Relaxed structures from a DFT study of an adlayer of Cp on Al/Sc-terminated Al3Sc(111)

They can include metastable forms and reference structures, such as a clean host or a free molecule. Learned potentials proposed many of the starting structures, and made any amorphous part.

A slab (Al48C5H5Sc16), relaxed in rev-vdW-DF2 with the first 32 atoms held:
74
Lattice="11.5808 0 0 -5.7904 10.0292 0 0 0 25" pbc="T T F"
Sc 0 0 6
Al 2.895 0 6
Sc 5.79 0 6
Al 8.686 0 6
Al -1.448 2.507 6
Al 1.448 2.507 6
Al 4.343 2.507 6
Al 7.238 2.507 6
Sc -2.895 5.015 6
Al 0 5.015 6
Sc 2.895 5.015 6
Al 5.79 5.015 6
Al -4.343 7.522 6
Al -1.448 7.522 6
Al 1.448 7.522 6
Al 4.343 7.522 6
Al 1.448 0.836 8.364
Al 4.343 0.836 8.364
Al 7.238 0.836 8.364
Al 10.133 0.836 8.364
Sc 0 3.343 8.364
Al 2.895 3.343 8.364
Sc 5.79 3.343 8.364
Al 8.686 3.343 8.364
Al -1.448 5.85 8.364
Al 1.448 5.85 8.364
Al 4.343 5.85 8.364
Al 7.238 5.85 8.364
Sc -2.895 8.358 8.364
Al 0 8.358 8.364
Sc 2.895 8.358 8.364
Al 5.79 8.358 8.364
Sc 2.898 1.675 10.72
Sc 8.678 1.675 10.718
Al -1.422 4.172 10.748
Sc -0.006 6.69 10.731
Sc 5.788 6.682 10.722
Al 1.465 9.175 10.748
Al -0.001 1.661 10.816
Al 5.787 1.709 10.767
Al 1.414 4.17 10.752
Al 4.369 4.163 10.766
Al 7.203 4.162 10.768
Al -2.893 6.718 10.751
Al 2.886 6.717 10.751
Al -4.357 9.202 10.809
Al -1.476 9.175 10.752
Al 4.35 9.199 10.816
Sc -2.893 5.013 13.045
Sc 2.892 5.014 13.044
Sc 0 10.027 13.044
Al -1.44 2.597 13.115
Al 1.438 2.598 13.126
Al -4.26 7.49 13.117
Al 4.255 7.481 13.124
Al -2.829 9.976 13.119
Al 2.819 9.979 13.114
Al 4.353 2.521 13.284
Al 7.225 2.514 13.284
Al -0.004 5 13.263
Al 5.782 4.999 13.286
Al -1.456 7.526 13.271
Al 1.458 7.532 13.264
Sc 5.793 10.022 13.488
C 1.193 0.196 15.719
C 10.493 0.501 15.713
C 0.164 1.175 15.725
C 6.367 8.942 15.717
C 4.96 9.131 15.718
H 2.259 0.393 15.826
H 9.516 0.97 15.811
H 0.305 2.249 15.828
H 6.881 7.988 15.824
H 4.21 8.349 15.82

A slab (Al48C5H5Sc16), relaxed in rev-vdW-DF2 with the first 32 atoms held:
74
Lattice="11.5808 0 0 -5.7904 10.0292 0 0 0 25" pbc="T T F"
Sc 0 0 6
Al 2.895 0 6
Sc 5.79 0 6
Al 8.686 0 6
Al -1.448 2.507 6
Al 1.448 2.507 6
Al 4.343 2.507 6
Al 7.238 2.507 6
Sc -2.895 5.015 6
Al 0 5.015 6
Sc 2.895 5.015 6
Al 5.79 5.015 6
Al -4.343 7.522 6
Al -1.448 7.522 6
Al 1.448 7.522 6
Al 4.343 7.522 6
Al 1.448 0.836 8.364
Al 4.343 0.836 8.364
Al 7.238 0.836 8.364
Al 10.133 0.836 8.364
Sc 0 3.343 8.364
Al 2.895 3.343 8.364
Sc 5.79 3.343 8.364
Al 8.686 3.343 8.364
Al -1.448 5.85 8.364
Al 1.448 5.85 8.364
Al 4.343 5.85 8.364
Al 7.238 5.85 8.364
Sc -2.895 8.358 8.364
Al 0 8.358 8.364
Sc 2.895 8.358 8.364
Al 5.79 8.358 8.364
Sc 2.889 1.675 10.72
Sc 8.688 1.675 10.721
Al 4.366 4.175 10.747
Sc -0.002 6.681 10.718
Sc 5.786 6.688 10.732
Al -4.326 9.175 10.747
Al -0.003 1.71 10.769
Al 5.79 1.663 10.817
Al -1.42 4.163 10.765
Al 1.414 4.162 10.767
Al 7.207 4.171 10.752
Al -2.903 6.72 10.753
Al 2.897 6.721 10.753
Al -1.439 9.199 10.816
Al 1.432 9.202 10.809
Al 4.316 9.175 10.752
Sc -2.895 5.018 13.044
Sc 2.895 5.02 13.045
Sc 5.789 10.027 13.046
Al 4.349 2.603 13.114
Al 7.236 2.601 13.125
Al -1.524 7.481 13.126
Al 1.523 7.493 13.119
Al -2.971 9.971 13.114
Al 2.961 9.97 13.118
Al -1.439 2.523 13.285
Al 1.438 2.514 13.289
Al -0.008 4.997 13.28
Al 5.786 4.998 13.266
Al -4.332 7.533 13.264
Al 4.338 7.526 13.27
Sc 5.79 0.009 13.488
C 5.063 0.999 15.71
C 6.487 1.016 15.715
C 0.013 8.848 15.719
C -1.148 9.671 15.719
C 1.152 9.701 15.726
H 4.414 1.867 15.814
H 7.114 1.901 15.822
H 0.027 7.765 15.823
H -2.173 9.321 15.822
H 2.186 9.377 15.831

A slab (Al48C10H10Sc16), relaxed in rev-vdW-DF2 with the first 32 atoms held:
84
Lattice="11.5808 0 0 -5.7904 10.0292 0 0 0 25" pbc="T T F"
Sc 0 0 6
Al 2.895 0 6
Sc 5.79 0 6
Al 8.686 0 6
Al -1.448 2.507 6
Al 1.448 2.507 6
Al 4.343 2.507 6
Al 7.238 2.507 6
Sc -2.895 5.015 6
Al 0 5.015 6
Sc 2.895 5.015 6
Al 5.79 5.015 6
Al -4.343 7.522 6
Al -1.448 7.522 6
Al 1.448 7.522 6
Al 4.343 7.522 6
Al 1.448 0.836 8.364
Al 4.343 0.836 8.364
Al 7.238 0.836 8.364
Al 10.133 0.836 8.364
Sc 0 3.343 8.364
Al 2.895 3.343 8.364
Sc 5.79 3.343 8.364
Al 8.686 3.343 8.364
Al -1.448 5.85 8.364
Al 1.448 5.85 8.364
Al 4.343 5.85 8.364
Al 7.238 5.85 8.364
Sc -2.895 8.358 8.364
Al 0 8.358 8.364
Sc 2.895 8.358 8.364
Al 5.79 8.358 8.364
Sc 2.903 1.668 10.719
Al 5.799 1.702 10.747
Sc 8.683 1.672 10.721
Al -1.413 4.162 10.745
Al 7.213 4.155 10.749
Sc -0.008 6.69 10.72
Sc 5.798 6.682 10.72
Al 1.478 9.169 10.744
Al -0.002 1.652 10.792
Al 1.46 4.189 10.797
Al 4.336 4.183 10.82
Al -2.891 6.723 10.754
Al 2.891 6.665 10.793
Al -4.353 9.199 10.822
Al -1.48 9.17 10.756
Al 4.356 9.201 10.796
Al 1.385 2.532 13.027
Sc -2.88 5.006 13.04
Al 4.279 7.545 13.026
Sc 0.013 10.016 13.04
Al 4.439 2.456 13.127
Al -1.434 2.586 13.119
Al -0.045 4.972 13.14
Al 5.878 4.961 13.133
Al 1.462 7.577 13.144
Al 2.828 9.977 13.114
Al -4.264 7.488 13.157
Al -2.831 9.982 13.163
Al 7.249 2.498 13.29
Al -1.442 7.517 13.301
Sc 2.926 4.984 13.559
Sc 5.785 10.02 13.554
C 10.418 0.575 15.734
C 4.027 4.266 15.744
C 1.102 0.18 15.826
H 9.458 1.085 15.789
C 0.113 1.198 15.785
H 2.462 2.682 15.831
C 2.709 3.737 15.761
H 4.947 3.689 15.798
C 1.798 4.829 15.823
C 3.933 5.682 15.78
C 2.554 6.03 15.836
H 4.038 8.457 15.832
C 6.226 8.951 15.813
C 4.829 9.197 15.762
H 0.28 2.268 15.87
H 0.717 4.761 15.932
H 4.778 6.36 15.865
H 6.707 7.981 15.927
H 2.174 0.323 15.951
H 2.145 7.031 15.954

A slab (Al48C10H10Sc16), relaxed in rev-vdW-DF2 with the first 32 atoms held:
84
Lattice="11.5808 0 0 -5.7904 10.0292 0 0 0 25" pbc="T T F"
Sc 0 0 6
Al 2.895 0 6
Sc 5.79 0 6
Al 8.686 0 6
Al -1.448 2.507 6
Al 1.448 2.507 6
Al 4.343 2.507 6
Al 7.238 2.507 6
Sc -2.895 5.015 6
Al 0 5.015 6
Sc 2.895 5.015 6
Al 5.79 5.015 6
Al -4.343 7.522 6
Al -1.448 7.522 6
Al 1.448 7.522 6
Al 4.343 7.522 6
Al 1.448 0.836 8.364
Al 4.343 0.836 8.364
Al 7.238 0.836 8.364
Al 10.133 0.836 8.364
Sc 0 3.343 8.364
Al 2.895 3.343 8.364
Sc 5.79 3.343 8.364
Al 8.686 3.343 8.364
Al -1.448 5.85 8.364
Al 1.448 5.85 8.364
Al 4.343 5.85 8.364
Al 7.238 5.85 8.364
Sc -2.895 8.358 8.364
Al 0 8.358 8.364
Sc 2.895 8.358 8.364
Al 5.79 8.358 8.364
Sc 2.897 1.676 10.718
Sc 8.677 1.667 10.717
Al 1.409 4.155 10.748
Sc -0.003 6.688 10.72
Al 2.883 6.718 10.749
Sc 5.782 6.682 10.718
Al -1.49 9.176 10.749
Al 1.468 9.17 10.75
Al 0.003 1.653 10.797
Al 5.782 1.71 10.756
Al -1.464 4.19 10.794
Al 4.37 4.155 10.756
Al 7.246 4.184 10.828
Al -2.895 6.669 10.795
Al -4.36 9.208 10.795
Al 4.348 9.198 10.826
Al -1.386 2.542 13.029
Sc 2.883 5.002 13.04
Al -4.282 7.559 13.027
Sc -0.015 10.021 13.04
Al 1.442 2.561 13.146
Al 0.058 4.965 13.12
Al 4.249 7.461 13.138
Al -1.454 7.599 13.122
Al -2.858 9.989 13.143
Al 2.797 9.972 13.136
Al 7.159 2.462 13.165
Al 5.713 4.962 13.163
Al 4.337 2.51 13.302
Al 1.436 7.521 13.289
Sc -2.89 5.017 13.561
Sc 5.763 10.011 13.568
C -1.789 5.692 15.742
C 10.616 0.768 15.789
C 0.437 1.001 15.844
H -1.041 3.595 15.847
C 8.32 3.927 15.82
C -1.886 4.275 15.775
C 7.562 5.132 15.826
C -3.108 6.22 15.784
H -0.868 6.27 15.799
H 6.044 7.685 15.838
C 5.885 8.758 15.768
H 3.651 8.892 15.808
C 4.615 9.394 15.753
C -4.699 9.772 15.832
H 9.831 1.514 15.874
H 7.909 2.925 15.933
H 6.482 5.198 15.945
H -3.355 7.274 15.868
H -3.627 9.618 15.936
H 0.926 1.967 15.957

A slab (Al48C10H10Sc16), relaxed in rev-vdW-DF2 with the first 32 atoms held:
84
Lattice="11.5808 0 0 -5.7904 10.0292 0 0 0 25" pbc="T T F"
Sc 0 0 6
Al 2.895 0 6
Sc 5.79 0 6
Al 8.686 0 6
Al -1.448 2.507 6
Al 1.448 2.507 6
Al 4.343 2.507 6
Al 7.238 2.507 6
Sc -2.895 5.015 6
Al 0 5.015 6
Sc 2.895 5.015 6
Al 5.79 5.015 6
Al -4.343 7.522 6
Al -1.448 7.522 6
Al 1.448 7.522 6
Al 4.343 7.522 6
Al 1.448 0.836 8.364
Al 4.343 0.836 8.364
Al 7.238 0.836 8.364
Al 10.133 0.836 8.364
Sc 0 3.343 8.364
Al 2.895 3.343 8.364
Sc 5.79 3.343 8.364
Al 8.686 3.343 8.364
Al -1.448 5.85 8.364
Al 1.448 5.85 8.364
Al 4.343 5.85 8.364
Al 7.238 5.85 8.364
Sc -2.895 8.358 8.364
Al 0 8.358 8.364
Sc 2.895 8.358 8.364
Al 5.79 8.358 8.364
Sc 2.886 1.668 10.718
Sc 8.688 1.676 10.718
Al 7.2 4.155 10.748
Al -2.908 6.716 10.747
Sc -0.009 6.684 10.718
Sc 5.787 6.688 10.72
Al 4.3 9.176 10.749
Al -0.009 1.708 10.754
Al 5.794 1.651 10.795
Al -1.419 4.155 10.758
Al 1.456 4.185 10.828
Al 4.327 4.189 10.796
Al 2.896 6.668 10.793
Al -4.321 9.17 10.751
Al -1.442 9.198 10.826
Al 1.432 9.206 10.797
Al 4.41 2.534 13.029
Sc 8.673 5.001 13.04
Al 1.513 7.55 13.028
Sc 5.775 10.021 13.04
Al 7.231 2.56 13.149
Al 5.85 4.965 13.117
Al -1.547 7.462 13.134
Al 4.335 7.598 13.124
Al -2.992 9.977 13.14
Al 2.934 9.99 13.141
Al 1.364 2.463 13.162
Al -0.075 4.967 13.168
Al 10.127 2.509 13.303
Al 7.226 7.52 13.289
Sc 2.907 5.008 13.562
Sc -0.024 10.002 13.568
C 4.071 5.58 15.74
C 4.768 0.661 15.794
H 4.655 3.431 15.833
C 2.469 3.932 15.819
C 3.866 4.174 15.765
C 1.806 5.191 15.835
H 5.033 6.086 15.795
C 2.797 6.207 15.794
H 0.461 7.695 15.829
H -2.028 8.692 15.805
C 0.209 8.75 15.763
C -1.111 9.273 15.751
C 1.115 9.845 15.829
C 6.145 1.013 15.85
H 3.921 1.336 15.88
H 1.985 2.963 15.93
H 2.633 7.278 15.881
H 2.197 9.781 15.934
H 6.551 2.015 15.968
H 0.734 5.337 15.959

A slab (Al48C15H15Sc16), relaxed in rev-vdW-DF2 with the first 32 atoms held:
94
Lattice="11.5808 0 0 -5.7904 10.0292 0 0 0 25" pbc="T T F"
Sc 0 0 6
Al 2.895 0 6
Sc 5.79 0 6
Al 8.686 0 6
Al -1.448 2.507 6
Al 1.448 2.507 6
Al 4.343 2.507 6
Al 7.238 2.507 6
Sc -2.895 5.015 6
Al 0 5.015 6
Sc 2.895 5.015 6
Al 5.79 5.015 6
Al -4.343 7.522 6
Al -1.448 7.522 6
Al 1.448 7.522 6
Al 4.343 7.522 6
Al 1.448 0.836 8.364
Al 4.343 0.836 8.364
Al 7.238 0.836 8.364
Al 10.133 0.836 8.364
Sc 0 3.343 8.364
Al 2.895 3.343 8.364
Sc 5.79 3.343 8.364
Al 8.686 3.343 8.364
Al -1.448 5.85 8.364
Al 1.448 5.85 8.364
Al 4.343 5.85 8.364
Al 7.238 5.85 8.364
Sc -2.895 8.358 8.364
Al 0 8.358 8.364
Sc 2.895 8.358 8.364
Al 5.79 8.358 8.364
Sc 2.899 1.678 10.709
Sc 8.685 1.671 10.702
Sc 0 6.678 10.715
Sc 5.78 6.688 10.712
Al 0.007 1.649 10.805
Al 5.79 1.658 10.808
Al 1.408 4.148 10.752
Al -1.457 4.18 10.816
Al 4.387 4.16 10.755
Al 7.252 4.194 10.803
Al -2.895 6.672 10.791
Al 2.888 6.734 10.752
Al -4.359 9.199 10.795
Al -1.438 9.202 10.793
Al 1.43 9.198 10.811
Al 4.354 9.2 10.811
Sc 2.897 5.011 13.04
Al -4.277 7.535 13.046
Al -1.491 7.568 13.043
Al -2.92 9.966 13.046
Al -1.373 2.506 13.061
Al 4.344 2.595 13.137
Al 7.194 2.556 13.053
Al 0.072 4.963 13.129
Al 4.265 7.48 13.139
Al 2.881 9.965 13.063
Al 1.45 2.547 13.184
Al 5.746 4.989 13.178
Al 1.487 7.5 13.173
Sc 5.776 0.018 13.631
Sc -2.854 5.011 13.628
Sc 5.785 9.989 13.671
C 4.63 0.606 15.813
C 5.861 1.313 15.815
H -0.852 3.646 15.821
C -1.738 4.275 15.795
C -1.73 5.695 15.798
H -0.838 6.316 15.833
H 5.958 7.571 15.843
C 5.866 8.655 15.825
C 6.913 0.362 15.868
C 10.731 0.726 15.931
H 3.645 1.065 15.854
H 5.96 2.394 15.853
C 8.494 3.843 15.866
C 7.664 4.995 15.926
C -3.078 6.138 15.886
H 3.653 8.918 15.886
C 0.542 9.094 15.913
C -0.866 9.247 15.882
C 4.64 9.371 15.852
C -4.657 9.6 15.903
H 7.972 0.585 15.959
C 0.564 0.867 15.966
H 10.012 1.531 16.04
H 8.158 2.815 15.957
H -3.406 7.167 15.988
H 1.082 8.157 16.032
H -1.591 8.445 15.975
H -3.599 9.37 15.976
H 1.11 1.801 16.089
H 6.584 4.999 16.056

A slab (Al48C20H20Sc16), relaxed in rev-vdW-DF2 with the first 32 atoms held:
104
Lattice="11.5808 0 0 -5.7904 10.0292 0 0 0 25" pbc="T T F"
Sc 0 0 6
Al 2.895 0 6
Sc 5.79 0 6
Al 8.686 0 6
Al -1.448 2.507 6
Al 1.448 2.507 6
Al 4.343 2.507 6
Al 7.238 2.507 6
Sc -2.895 5.015 6
Al 0 5.015 6
Sc 2.895 5.015 6
Al 5.79 5.015 6
Al -4.343 7.522 6
Al -1.448 7.522 6
Al 1.448 7.522 6
Al 4.343 7.522 6
Al 1.448 0.836 8.364
Al 4.343 0.836 8.364
Al 7.238 0.836 8.364
Al 10.133 0.836 8.364
Sc 0 3.343 8.364
Al 2.895 3.343 8.364
Sc 5.79 3.343 8.364
Al 8.686 3.343 8.364
Al -1.448 5.85 8.364
Al 1.448 5.85 8.364
Al 4.343 5.85 8.364
Al 7.238 5.85 8.364
Sc -2.895 8.358 8.364
Al 0 8.358 8.364
Sc 2.895 8.358 8.364
Al 5.79 8.358 8.364
Sc 8.669 1.666 10.679
Sc 0.005 6.697 10.677
Sc 5.776 6.7 10.674
Al -0.034 1.669 10.814
Sc 2.882 1.677 10.757
Al 5.797 1.688 10.828
Al -1.482 4.19 10.796
Al 1.436 4.21 10.815
Al 4.344 4.204 10.819
Al 7.243 4.207 10.803
Al -2.893 6.671 10.808
Al 2.89 6.668 10.787
Al -4.351 9.178 10.822
Al -1.437 9.179 10.808
Al 1.417 9.218 10.777
Al 4.362 9.209 10.78
Al 1.316 2.59 13.041
Al 1.473 7.588 13
Al 4.289 7.551 13.026
Al 2.906 9.982 13.009
Al 4.414 2.601 13.079
Al 10.04 2.646 13.148
Al 7.287 2.668 13.113
Al -0.206 5.018 13.115
Al -4.273 7.416 13.113
Al -2.874 9.905 13.056
Al 5.866 5.024 13.163
Al -1.518 7.432 13.161
Sc 0.016 0.015 13.564
Sc 5.797 0.038 13.591
Sc 2.843 5.032 13.601
Sc 8.636 5.039 14.421
C 1.059 0.767 15.749
C 6.912 0.785 15.73
H 7.81 1.399 15.732
C 1.709 5.784 15.732
H 0.825 6.418 15.728
C -4.661 9.378 15.741
C -0.309 1.137 15.819
C 5.581 1.278 15.784
H 1.9 1.453 15.796
H 5.306 2.326 15.83
H 0.829 3.731 15.803
C 1.711 4.364 15.772
C 3.056 6.223 15.832
H -3.76 8.772 15.769
C 5.595 8.877 15.786
C 1.06 9.397 15.799
C 4.705 9.984 15.842
C 4.701 0.17 15.869
H -0.687 2.152 15.898
C 3.057 3.931 15.876
C 3.889 5.081 15.913
H 3.38 7.255 15.91
H 5.323 7.829 15.854
H 1.904 8.718 15.854
C -0.301 9.018 15.874
H 3.627 0.218 16.012
H 3.383 2.905 16.008
H 4.967 5.084 16.043
H -0.669 8.003 15.98
H 3.63 9.933 15.975
C 7.547 5.775 16.55
H 6.671 6.416 16.542
H 6.682 3.71 16.575
C 8.901 3.927 16.643
C 7.552 4.358 16.567
C -2.691 6.218 16.61
H 9.227 2.896 16.735
C -1.85 5.077 16.666
H -2.373 7.255 16.665
H -0.768 5.084 16.768

A slab (Al48C20H20Sc16), relaxed in rev-vdW-DF2 with the first 32 atoms held:
104
Lattice="11.5808 0 0 -5.7904 10.0292 0 0 0 25" pbc="T T F"
Sc 0 0 6
Al 2.895 0 6
Sc 5.79 0 6
Al 8.686 0 6
Al -1.448 2.507 6
Al 1.448 2.507 6
Al 4.343 2.507 6
Al 7.238 2.507 6
Sc -2.895 5.015 6
Al 0 5.015 6
Sc 2.895 5.015 6
Al 5.79 5.015 6
Al -4.343 7.522 6
Al -1.448 7.522 6
Al 1.448 7.522 6
Al 4.343 7.522 6
Al 1.448 0.836 8.364
Al 4.343 0.836 8.364
Al 7.238 0.836 8.364
Al 10.133 0.836 8.364
Sc 0 3.343 8.364
Al 2.895 3.343 8.364
Sc 5.79 3.343 8.364
Al 8.686 3.343 8.364
Al -1.448 5.85 8.364
Al 1.448 5.85 8.364
Al 4.343 5.85 8.364
Al 7.238 5.85 8.364
Sc -2.895 8.358 8.364
Al 0 8.358 8.364
Sc 2.895 8.358 8.364
Al 5.79 8.358 8.364
Sc 2.896 1.666 10.675
Sc -0.019 6.696 10.683
Sc 5.791 6.699 10.672
Al 0.022 1.675 10.813
Al 5.769 1.678 10.827
Sc 8.684 1.677 10.757
Al -1.44 4.205 10.815
Al 1.465 4.188 10.803
Al 4.321 4.206 10.801
Al 7.227 4.204 10.822
Al -2.904 6.666 10.784
Al 2.88 6.67 10.806
Al -4.38 9.211 10.774
Al -1.435 9.215 10.783
Al 1.423 9.181 10.81
Al 4.338 9.177 10.826
Al -1.332 2.593 13.045
Al -4.319 7.564 13.022
Al -1.509 7.57 13
Al -2.959 9.986 13.009
Al 7.137 2.582 13.077
Al 4.268 2.672 13.112
Al 0.159 5.01 13.123
Al 4.255 7.4 13.114
Al 2.837 9.909 13.061
Al 1.514 2.624 13.154
Al 5.666 5.021 13.154
Al 1.501 7.436 13.162
Sc 5.751 0.024 13.581
Sc 11.532 0.011 13.59
Sc -2.876 5.024 13.592
Sc 2.913 5.033 14.417
C 4.604 0.752 15.713
H 3.709 1.37 15.707
C -1.778 5.76 15.745
C 4.6 9.36 15.748
C 10.449 0.75 15.761
C 5.936 1.238 15.795
H 9.602 1.428 15.79
H -0.9 3.706 15.819
C -1.78 4.34 15.777
C -3.127 6.197 15.824
H -0.897 6.395 15.762
H -1.981 8.689 15.803
H 3.703 8.746 15.76
C 5.928 8.869 15.812
C -1.132 9.363 15.765
C 6.809 0.126 15.883
C 0.232 1.13 15.853
H 0.6 2.147 15.932
H 6.214 2.284 15.857
C 8.454 3.906 15.855
C 7.619 5.055 15.886
H -3.453 7.229 15.905
H 6.206 7.823 15.881
C 0.227 8.977 15.859
C -4.773 9.983 15.885
H 7.881 0.167 16.041
H 8.127 2.879 15.978
H 6.54 5.057 15.998
H 0.59 7.96 15.961
H -3.699 9.94 16.03
H 4.846 3.689 16.586
C 2.627 3.905 16.629
C 3.975 4.337 16.572
C 1.794 5.053 16.649
C 3.979 5.754 16.562
C 2.635 6.196 16.608
H 4.855 6.396 16.57
H 2.301 2.872 16.708
H 0.712 5.059 16.738
H 2.315 7.232 16.668

A slab (Al48C25H25Sc16), relaxed in rev-vdW-DF2 with the first 32 atoms held:
114
Lattice="11.5808 0 0 -5.7904 10.0292 0 0 0 25" pbc="T T F"
Sc 0 0 6
Al 2.895 0 6
Sc 5.79 0 6
Al 8.686 0 6
Al -1.448 2.507 6
Al 1.448 2.507 6
Al 4.343 2.507 6
Al 7.238 2.507 6
Sc -2.895 5.015 6
Al 0 5.015 6
Sc 2.895 5.015 6
Al 5.79 5.015 6
Al -4.343 7.522 6
Al -1.448 7.522 6
Al 1.448 7.522 6
Al 4.343 7.522 6
Al 1.448 0.836 8.364
Al 4.343 0.836 8.364
Al 7.238 0.836 8.364
Al 10.133 0.836 8.364
Sc 0 3.343 8.364
Al 2.895 3.343 8.364
Sc 5.79 3.343 8.364
Al 8.686 3.343 8.364
Al -1.448 5.85 8.364
Al 1.448 5.85 8.364
Al 4.343 5.85 8.364
Al 7.238 5.85 8.364
Sc -2.895 8.358 8.364
Al 0 8.358 8.364
Sc 2.895 8.358 8.364
Al 5.79 8.358 8.364
Sc 8.67 1.662 10.682
Sc 0.007 6.695 10.681
Sc 5.778 6.696 10.679
Al -0.035 1.658 10.803
Sc 2.884 1.678 10.777
Al 5.803 1.677 10.814
Al -1.484 4.184 10.796
Al 1.427 4.201 10.809
Al 4.354 4.194 10.812
Al 7.249 4.202 10.8
Al -2.892 6.663 10.797
Al 2.894 6.659 10.768
Al -4.346 9.175 10.825
Al -1.434 9.178 10.802
Al 1.421 9.215 10.774
Al 4.37 9.209 10.772
Al 1.298 2.571 13.041
Al 4.292 7.544 13.015
Al 1.49 7.566 12.986
Al 2.924 9.975 13.006
Al 4.446 2.574 13.083
Al 7.296 2.657 13.121
Al -0.205 5.013 13.114
Al -4.255 7.383 13.114
Al -2.86 9.898 13.067
Al 10.05 2.628 13.164
Al 5.898 5.014 13.151
Al -1.525 7.406 13.15
Sc 2.863 5.013 13.46
Sc 5.816 0.005 13.551
Sc -5.76 10.017 13.55
Sc 8.653 5.007 14.466
C 1.773 4.261 15.618
C 1.757 5.684 15.617
C 1.094 0.679 15.747
C 6.956 0.676 15.694
H 7.858 1.284 15.72
H 0.9 3.62 15.704
C 3.124 3.833 15.666
C 3.104 6.128 15.716
H 0.869 6.306 15.699
H -3.717 8.688 15.728
C 5.637 8.78 15.733
C -4.621 9.291 15.697
C 1.096 9.285 15.723
C 4.743 0.071 15.837
C -0.276 1.039 15.836
C 5.629 1.175 15.778
C 3.945 4.99 15.751
H 5.374 7.728 15.792
H 1.937 8.601 15.774
C -0.268 8.913 15.798
C 4.742 9.882 15.829
H 1.927 1.365 15.865
H 5.357 2.218 15.902
H 3.444 2.816 15.873
H 5.019 4.995 15.907
H 3.419 7.155 15.868
H -0.643 7.898 15.89
H 3.676 0.131 16.017
H -0.653 2.048 15.963
H 3.67 9.821 15.979
H 6.691 3.664 16.626
C 7.577 4.292 16.604
C 7.599 5.708 16.62
H 9.227 2.796 16.72
C 8.919 3.835 16.651
C -1.808 4.967 16.691
C -2.629 6.126 16.672
H 6.733 6.364 16.652
H -0.725 4.948 16.789
H -2.292 7.155 16.761
H 3.004 0.853 18.363
C 3.008 1.935 18.486
H 0.824 2.425 18.586
H 5.185 2.41 18.65
C 1.86 2.763 18.617
C 4.15 2.751 18.642
C 2.298 4.089 18.851
C 3.709 4.085 18.866
H 4.351 4.946 19.05
H 1.658 4.955 19.011

A slab (Al48C25H25Sc16), relaxed in rev-vdW-DF2 with the first 32 atoms held:
114
Lattice="11.5808 0 0 -5.7904 10.0292 0 0 0 25" pbc="T T F"
Sc 0 0 6
Al 2.895 0 6
Sc 5.79 0 6
Al 8.686 0 6
Al -1.448 2.507 6
Al 1.448 2.507 6
Al 4.343 2.507 6
Al 7.238 2.507 6
Sc -2.895 5.015 6
Al 0 5.015 6
Sc 2.895 5.015 6
Al 5.79 5.015 6
Al -4.343 7.522 6
Al -1.448 7.522 6
Al 1.448 7.522 6
Al 4.343 7.522 6
Al 1.448 0.836 8.364
Al 4.343 0.836 8.364
Al 7.238 0.836 8.364
Al 10.133 0.836 8.364
Sc 0 3.343 8.364
Al 2.895 3.343 8.364
Sc 5.79 3.343 8.364
Al 8.686 3.343 8.364
Al -1.448 5.85 8.364
Al 1.448 5.85 8.364
Al 4.343 5.85 8.364
Al 7.238 5.85 8.364
Sc -2.895 8.358 8.364
Al 0 8.358 8.364
Sc 2.895 8.358 8.364
Al 5.79 8.358 8.364
Al 0.029 1.648 10.701
Sc 2.887 1.671 10.681
Sc 8.704 1.685 10.712
Al 1.501 4.2 10.732
Sc -0.013 6.689 10.661
Al 5.774 1.633 10.751
Al -1.461 4.202 10.766
Al 4.365 4.169 10.813
Al 7.25 4.183 10.79
Al -2.891 6.687 10.844
Al 2.885 6.714 10.809
Sc 5.791 6.707 10.821
Al -4.303 9.178 10.827
Al 1.417 9.222 10.786
Al 4.323 9.205 10.757
Al -1.435 9.201 10.88
Al 0.061 4.998 12.935
Al 7.097 2.365 13.045
Al -1.324 2.529 12.956
Al 1.42 2.532 13.026
Al 4.399 2.381 13.092
Al 5.841 4.87 13.077
Al 1.335 7.652 13.058
Al 4.225 7.668 13.074
Sc 11.551 0.038 13.231
Al -1.519 7.541 13.206
Al -2.89 9.994 13.203
Al 2.792 10.011 13.154
Sc 2.922 5.029 13.402
Sc 8.733 4.869 13.468
Al 7.092 7.484 13.72
Sc -0.005 9.968 14.289
H -1.025 2.474 15.107
C -1.732 3.317 15.05
H 7.906 2.241 15.295
C 8.451 3.177 15.333
H -5.361 9.507 15.268
C -1.354 4.635 15.484
C 3.314 6.303 15.504
C -0.052 0.412 15.62
H -0.343 5.006 15.585
C 4.183 5.175 15.554
C 1.978 5.825 15.579
H 3.619 7.345 15.578
C 3.379 4.008 15.663
C 2.024 4.411 15.686
H 5.26 5.22 15.664
H 7.039 6.354 15.682
H 1.091 6.45 15.661
H 3.735 2.99 15.799
H 1.185 3.74 15.839
H -2.699 8.336 15.804
C 7.991 4.376 15.905
H 1.798 1.615 16.008
C -2.49 5.268 16.011
C 6.848 7.393 15.955
H 3.75 9.613 16.213
C 0.757 1.415 16.257
H 6.996 4.53 16.315
C 10.307 0.338 16.369
C -3.598 8.203 16.394
C 4.714 0.173 16.483
H 3.646 0.367 16.507
C 6.985 0.478 16.458
H 7.967 0.928 16.521
C 5.74 1.152 16.458
H 5.604 2.231 16.488
H -2.517 6.248 16.478
H 1.707 8.344 16.532
C -0.454 8.923 16.498
C 0.947 9.117 16.475
H -0.951 7.961 16.574
C 5.855 7.547 17.017
H 4.927 6.998 17.116
C 0.015 1.984 17.292
C 10.337 1.317 17.36
C -3.916 8.824 17.58
H 0.335 2.795 17.947
C 6.357 8.392 17.978
H 9.549 1.534 18.081
H -3.297 9.527 18.134
H 5.847 8.688 18.893
